Relaxed crystal structures

SrLaFe3O7 (P21), relaxed in r2SCAN+U:
{"group": "P2_1", "cell": {"a": 8.129, "b": 8.098, "c": 5.373, "beta": 89.26}, "sites": [["La", "2a", 0.093, 0.1625, 0.5008], ["Sr", "2a", 0.4225, 0.8427, 0.5156], ["Fe", "2a", 0.7577, -0.0005, 0.0056], ["Fe", "2a", 0.898, 0.3568, 0.965], ["Fe", "2a", 0.6089, 0.6438, 0.9687], ["O", "2a", 0.2549, -0.0095, 0.1901], ["O", "2a", 0.8993, 0.3613, 0.3082], ["O", "2a", 0.6289, 0.6425, 0.3087], ["O", "2a", 0.8656, 0.1546, 0.8062], ["O", "2a", 0.6847, 0.832, 0.7875], ["O", "2a", 0.9159, 0.9224, 0.2272], ["O", "2a", 0.5895, 0.0984, 0.1859]]}

SrBiFe3O7 (P21), relaxed in r2SCAN+U:
{"group": "P2_1", "cell": {"a": 8.065, "b": 8.248, "c": 5.33, "beta": 87.97}, "sites": [["Bi", "2a", 0.1026, 0.16, 0.5002], ["Sr", "2a", 0.4117, 0.8077, 0.5228], ["Fe", "2a", 0.7601, -0.0423, -0.0019], ["Fe", "2a", 0.8987, 0.3081, 0.9661], ["Fe", "2a", 0.6089, 0.6033, 0.9716], ["O", "2a", 0.2659, 0.9338, 0.1613], ["O", "2a", 0.907, 0.2958, 0.3119], ["O", "2a", 0.6151, 0.6089, 0.3141], ["O", "2a", 0.882, 0.1068, 0.8068], ["O", "2a", 0.6932, 0.7881, 0.7799], ["O", "2a", 0.9047, 0.8637, 0.2291], ["O", "2a", 0.5945, 0.0665, 0.1721]]}

BaLaFe3O7 (P21), relaxed in r2SCAN+U:
{"group": "P2_1", "cell": {"a": 8.274, "b": 8.238, "c": 5.424, "beta": 89.48}, "sites": [["La", "2a", 0.0895, 0.1625, 0.5039], ["Ba", "2a", 0.4121, 0.8292, 0.5039], ["Fe", "2a", 0.755, 0.0007, -0.0038], ["Fe", "2a", 0.9079, 0.3579, 0.9649], ["Fe", "2a", 0.6224, 0.6449, 0.9715], ["O", "2a", 0.2354, 1.0008, 0.1819], ["O", "2a", 0.9118, 0.3582, 0.3038], ["O", "2a", 0.6458, 0.6372, 0.3086], ["O", "2a", 0.8597, 0.1608, 0.7975], ["O", "2a", 0.6878, 0.8305, 0.795], ["O", "2a", 0.907, 0.9191, 0.2202], ["O", "2a", 0.5783, 0.0899, 0.1586]]}

KBaFe3O6 (P21), relaxed in r2SCAN+U:
{"group": "P2_1", "cell": {"a": 7.355, "b": 8.008, "c": 7.108, "beta": 125.16}, "sites": [["K", "2a", 0.6569, 0.39, 0.2542], ["Ba", "2a", 0.2501, 0.5562, 0.3115], ["Fe", "2a", 0.3078, -0.0435, 0.1457], ["Fe", "2a", 1.0093, 0.1333, 0.2796], ["Fe", "2a", 0.7645, 0.7891, 0.2207], ["O", "2a", 0.7907, -0.0214, 0.0778], ["O", "2a", 0.28, 0.0274, 0.3777], ["O", "2a", 0.5728, 0.836, 0.3097], ["O", "2a", 0.9269, 0.3241, 0.091], ["O", "2a", 0.6518, 0.6368, -0.0151], ["O", "2a", 0.9877, 0.1794, 0.5266]]}

LaBiFe4O9 (Pmc21), relaxed in r2SCAN+U:
{"group": "Pmc2_1", "cell": {"a": 6.032, "b": 7.85, "c": 8.626}, "sites": [["Bi", "2a", 0, 0.9274, 0.1755], ["La", "2a", 0, 0.5935, 0.8112], ["Fe", "4c", 0.2586, 0.2522, -0.0202], ["Fe", "2b", 0.5, 0.1134, 0.3183], ["Fe", "2b", 0.5, 0.3959, 0.6501], ["O", "2b", 0.5, 0.7214, -0.0338], ["O", "4c", 0.2284, 0.1333, 0.2034], ["O", "4c", 0.2495, 0.362, 0.7755], ["O", "2b", 0.5, 0.9025, 0.4125], ["O", "2b", 0.5, 0.6211, 0.5826], ["O", "2a", 0, 0.9074, 0.4244], ["O", "2a", 0, 0.5881, 0.5417]]}

BiFe4SbO9 (Pmc21), relaxed in r2SCAN+U:
{"group": "Pmc2_1", "cell": {"a": 6.024, "b": 8.067, "c": 8.355}, "sites": [["Bi", "2a", 0, 0.9265, 0.1755], ["Sb", "2a", 0, 0.5601, 0.8247], ["Fe", "4c", 0.2591, 0.2501, 0.011], ["Fe", "2b", 0.5, 0.0958, 0.3453], ["Fe", "2b", 0.5, 0.3938, 0.6725], ["O", "2b", 0.5, 0.7627, 0.0158], ["O", "4c", 0.2471, 0.1131, 0.2094], ["O", "4c", 0.233, 0.3867, 0.8015], ["O", "2b", 0.5, 0.8742, 0.4066], ["O", "2b", 0.5, 0.6115, 0.5996], ["O", "2a", 0, 0.8963, 0.4353], ["O", "2a", 0, 0.6021, 0.5866]]}

PbFe4TeO9 (Pmc21), relaxed in r2SCAN:
{"group": "Pmc2_1", "cell": {"a": 6.031, "b": 8.33, "c": 8.077}, "sites": [["Pb", "2a", 0, 0.9142, 0.17], ["Te", "2a", 0, 0.5685, 0.8025], ["Fe", "4c", 0.2609, 0.7565, 0.5102], ["Fe", "2b", 0.5, 0.0835, 0.3667], ["Fe", "2b", 0.5, 0.4057, 0.6641], ["O", "2b", 0.5, 0.7625, 0.027], ["O", "4c", 0.2515, 0.9494, 0.3862], ["O", "4c", 0.2333, 0.5341, 0.6473], ["O", "2b", 0.5, 0.1722, 0.1579], ["O", "2b", 0.5, 0.3621, 0.8917], ["O", "2a", 0, 0.2024, 0.1581], ["O", "2a", 0, 0.3402, 0.8579]]}

PbFe4TeO9 (Pmc21), relaxed in r2SCAN+U:
{"group": "Pmc2_1", "cell": {"a": 6.061, "b": 8.34, "c": 8.093}, "sites": [["Pb", "2a", 0, 0.9146, 0.17], ["Te", "2a", 0, 0.5709, 0.8029], ["Fe", "4c", 0.2602, 0.7541, 0.5091], ["Fe", "2b", 0.5, 0.0815, 0.3657], ["Fe", "2b", 0.5, 0.4067, 0.6639], ["O", "2b", 0.5, 0.7618, 0.0266], ["O", "4c", 0.2497, 0.9479, 0.3836], ["O", "4c", 0.2322, 0.5343, 0.649], ["O", "2b", 0.5, 0.172, 0.1552], ["O", "2b", 0.5, 0.3642, 0.8927], ["O", "2a", 0, 0.2034, 0.1592], ["O", "2a", 0, 0.3419, 0.8592]]}

PbFe4PoO9 (Pmc21), relaxed in r2SCAN:
{"group": "Pmc2_1", "cell": {"a": 6.024, "b": 8.446, "c": 8.053}, "sites": [["Pb", "2a", 0, 0.9173, 0.17], ["Po", "2a", 0, 0.5715, 0.8125], ["Fe", "4c", 0.2601, 0.7588, 0.5068], ["Fe", "2b", 0.5, 0.0839, 0.3632], ["Fe", "2b", 0.5, 0.4062, 0.6584], ["O", "2b", 0.5, 0.7553, 0.0144], ["O", "4c", 0.2517, 0.9518, 0.3851], ["O", "4c", 0.2373, 0.5346, 0.6387], ["O", "2b", 0.5, 0.1708, 0.1538], ["O", "2b", 0.5, 0.3551, 0.8841], ["O", "2a", 0, 0.198, 0.1598], ["O", "2a", 0, 0.3299, 0.8588]]}

TlBiFe4O9 (Pmc21), relaxed in r2SCAN:
{"group": "Pmc2_1", "cell": {"a": 6.102, "b": 8.461, "c": 7.713}, "sites": [["Tl", "2a", 0, 0.9421, 0.165], ["Bi", "2a", 0, 0.5656, 0.7957], ["Fe", "4c", 0.2638, 0.7654, 0.4835], ["Fe", "2b", 0.5, 0.0975, 0.3578], ["Fe", "2b", 0.5, 0.4249, 0.6306], ["O", "2b", 0.5, 0.7135, -0.0417], ["O", "4c", 0.2344, 0.9889, 0.4024], ["O", "4c", 0.2432, 0.5485, 0.5991], ["O", "2b", 0.5, 0.156, 0.1299], ["O", "2b", 0.5, 0.3134, 0.8352], ["O", "2a", 0, 0.198, 0.1378], ["O", "2a", 0, 0.2897, 0.7988]]}

SrAcFe3O7 (P21), relaxed in r2SCAN:
{"group": "P2_1", "cell": {"a": 8.168, "b": 8.168, "c": 5.4, "beta": 89.57}, "sites": [["Ac", "2a", 0.0938, 0.1625, 0.4977], ["Sr", "2a", 0.4238, 0.8424, 0.517], ["Fe", "2a", 0.7571, -0.0018, 0.0064], ["Fe", "2a", 0.8908, 0.3555, 0.9658], ["Fe", "2a", 0.6016, 0.6421, 0.9694], ["O", "2a", 0.2632, 0.9881, 0.1804], ["O", "2a", 0.8907, 0.3659, 0.3059], ["O", "2a", 0.6192, 0.6433, 0.3065], ["O", "2a", 0.8565, 0.1562, 0.8106], ["O", "2a", 0.6823, 0.8293, 0.7937], ["O", "2a", 0.9225, 0.9242, 0.2161], ["O", "2a", 0.5928, 0.0953, 0.1892]]}

SrAcFe3O7 (P21), relaxed in r2SCAN+U:
{"group": "P2_1", "cell": {"a": 8.197, "b": 8.188, "c": 5.428, "beta": 89.54}, "sites": [["Ac", "2a", 0.0936, 0.1625, 0.4986], ["Sr", "2a", 0.424, 0.8431, 0.5178], ["Fe", "2a", 0.7578, 0.9986, 0.0066], ["Fe", "2a", 0.8897, 0.3564, 0.9659], ["Fe", "2a", 0.602, 0.6429, 0.9693], ["O", "2a", 0.2642, 0.9882, 0.1844], ["O", "2a", 0.8918, 0.3661, 0.3052], ["O", "2a", 0.6196, 0.6443, 0.3062], ["O", "2a", 0.859, 0.1557, 0.8097], ["O", "2a", 0.6823, 0.8303, 0.795], ["O", "2a", 0.923, 0.9244, 0.2173], ["O", "2a", 0.5941, 0.0987, 0.1888]]}

SrLaFe3O7 (P21), relaxed in HSE06:
{"group": "P2_1", "cell": {"a": 8.125, "b": 8.098, "c": 5.367, "beta": 89.3}, "sites": [["La", "2a", 0.0937, 0.1625, 0.5025], ["Sr", "2a", 0.4218, 0.8407, 0.5176], ["Fe", "2a", 0.7581, 0.9994, 0.0034], ["Fe", "2a", 0.8982, 0.3563, 0.9635], ["Fe", "2a", 0.6102, 0.6427, 0.9683], ["O", "2a", 0.2539, 0.9904, 0.1917], ["O", "2a", 0.9015, 0.36, 0.3051], ["O", "2a", 0.6294, 0.6414, 0.3071], ["O", "2a", 0.8668, 0.1543, 0.8068], ["O", "2a", 0.684, 0.8314, 0.7892], ["O", "2a", 0.9147, 0.9202, 0.2245], ["O", "2a", 0.5898, 0.0994, 0.1793]]}
